Relaxed structures: Fm-3m Ar(100) on R-3m BaTiF6(10-10)

4 cells of Ar(100) on 1 of BaTiF6(10-10), with [01-1] along [0001]; the film is strained by +0.3% and −2.0% in the plane and +1.5% along its normal. The learned potential PET-MAD placed the film on the substrate, for up to three pairs of terminations. DFT then relaxed up to 6 Å on each side of the interface, with the rest of the substrate held and the rest of the film rigid, and the same atoms of each slab alone.

The interface (Ar28Ba9F54Ti9), relaxed in r2SCAN+rVV10:
100
Lattice="7.1765 0 0 0 7.3458 0 0 0 53.76" pbc="T T F"
F 4.718 0.002 7.114
F 7.165 1.252 7.77
F 0.005 6.113 7.771
Ti 6.004 0.004 8.44
Ba 2.388 0.004 8.723
F 4.875 1.337 9.258
F 7.14 3.68 9.281
F 4.883 6.009 9.258
F 2.309 2.408 9.81
F 2.312 4.944 9.813
F 7.057 0.005 10.037
Ti 1.176 3.676 10.634
Ba 4.8 3.675 10.693
F 2.444 0.002 11.358
F 0.134 2.379 11.473
F 0.132 4.972 11.473
F 4.696 1.285 12.083
F 2.383 3.676 12.089
F 4.697 6.062 12.082
Ba 7.161 0.002 12.775
Ti 3.585 0 12.856
F 4.849 3.673 13.465
F 2.457 1.294 13.585
F 2.457 6.052 13.585
F 7.111 2.379 14.212
F 7.111 4.967 14.212
F 4.719 0 14.332
Ba 2.392 3.673 14.959
Ti 5.981 3.673 14.959
F 0.065 0 15.586
F 4.849 2.379 15.706
F 4.849 4.967 15.706
F 2.327 1.294 16.332
F 2.327 6.052 16.332
F 7.111 3.673 16.453
Ti 1.196 0 17.079
Ba 4.784 0 17.079
F 2.457 3.673 17.706
F 0.065 1.294 17.826
F 0.065 6.052 17.826
F 4.719 2.379 18.453
F 4.719 4.967 18.453
F 2.327 0 18.573
Ba 0 3.673 19.2
Ti 3.588 3.673 19.2
F 4.849 0 19.827
F 2.457 2.379 19.947
F 2.457 4.967 19.947
F 7.111 1.294 20.574
F 7.111 6.052 20.574
F 4.719 3.673 20.694
Ti 5.981 0 21.303
Ba 2.401 7.345 21.366
F 4.866 1.289 22.068
F 0.011 3.67 22.077
F 4.866 6.057 22.069
F 2.26 2.37 22.693
F 2.26 4.972 22.691
F 7.117 0 22.808
Ba 4.773 3.672 23.444
Ti 1.222 3.672 23.533
F 2.5 7.338 24.109
F 0.088 2.401 24.358
F 0.088 4.944 24.357
F 4.683 1.334 24.894
F 2.451 3.675 24.878
F 4.682 6.008 24.891
Ba 7.171 7.345 25.451
Ti 3.552 7.343 25.703
F 2.378 1.246 26.368
F 2.379 6.097 26.374
F 4.826 7.343 27.042
Ar 1.615 3.822 29.189
Ar 5.196 5.069 29.679
Ar 2.322 0.158 29.754
Ar 5.871 1.398 29.9
Ar 3.465 2.726 32.44
Ar 7.106 3.563 32.614
Ar 0.301 7.178 32.805
Ar 3.919 6.455 32.889
Ar 2.017 1.222 35.547
Ar 5.606 1.222 35.547
Ar 2.017 4.895 35.547
Ar 5.606 4.895 35.547
Ar 0.223 3.059 38.173
Ar 3.812 3.059 38.173
Ar 0.223 6.732 38.173
Ar 3.812 6.732 38.173
Ar 2.017 1.222 40.799
Ar 5.606 1.222 40.799
Ar 2.017 4.895 40.799
Ar 5.606 4.895 40.799
Ar 0.206 3.052 43.612
Ar 3.794 3.052 43.612
Ar 0.206 6.725 43.612
Ar 3.794 6.725 43.612
Ar 1.959 1.216 46.371
Ar 5.548 1.216 46.371
Ar 1.959 4.889 46.371
Ar 5.548 4.889 46.371

The strained slab of Fm-3m Ar(100) alone (Ar28), relaxed in r2SCAN+rVV10:
28
Lattice="7.1765 0 0 0 7.3458 0 0 0 30.72" pbc="T T F"
Ar 1.393 3.746 6.691
Ar 4.987 4.825 7.119
Ar 2.278 0.057 7.158
Ar 5.866 1.149 7.191
Ar 3.312 2.69 9.761
Ar 6.964 3.633 10.001
Ar 0.292 7.261 10.225
Ar 3.89 6.394 10.419
Ar 2.035 1.049 13.205
Ar 5.623 1.049 13.205
Ar 2.035 4.722 13.205
Ar 5.623 4.722 13.205
Ar 0.241 2.886 15.831
Ar 3.829 2.886 15.831
Ar 0.241 6.559 15.831
Ar 3.829 6.559 15.831
Ar 2.035 1.049 18.457
Ar 5.623 1.049 18.457
Ar 2.035 4.722 18.457
Ar 5.623 4.722 18.457
Ar 0.223 2.879 21.27
Ar 3.812 2.879 21.27
Ar 0.223 6.552 21.27
Ar 3.812 6.552 21.27
Ar 1.977 1.044 24.029
Ar 5.565 1.044 24.029
Ar 1.977 4.716 24.029
Ar 5.565 4.716 24.029
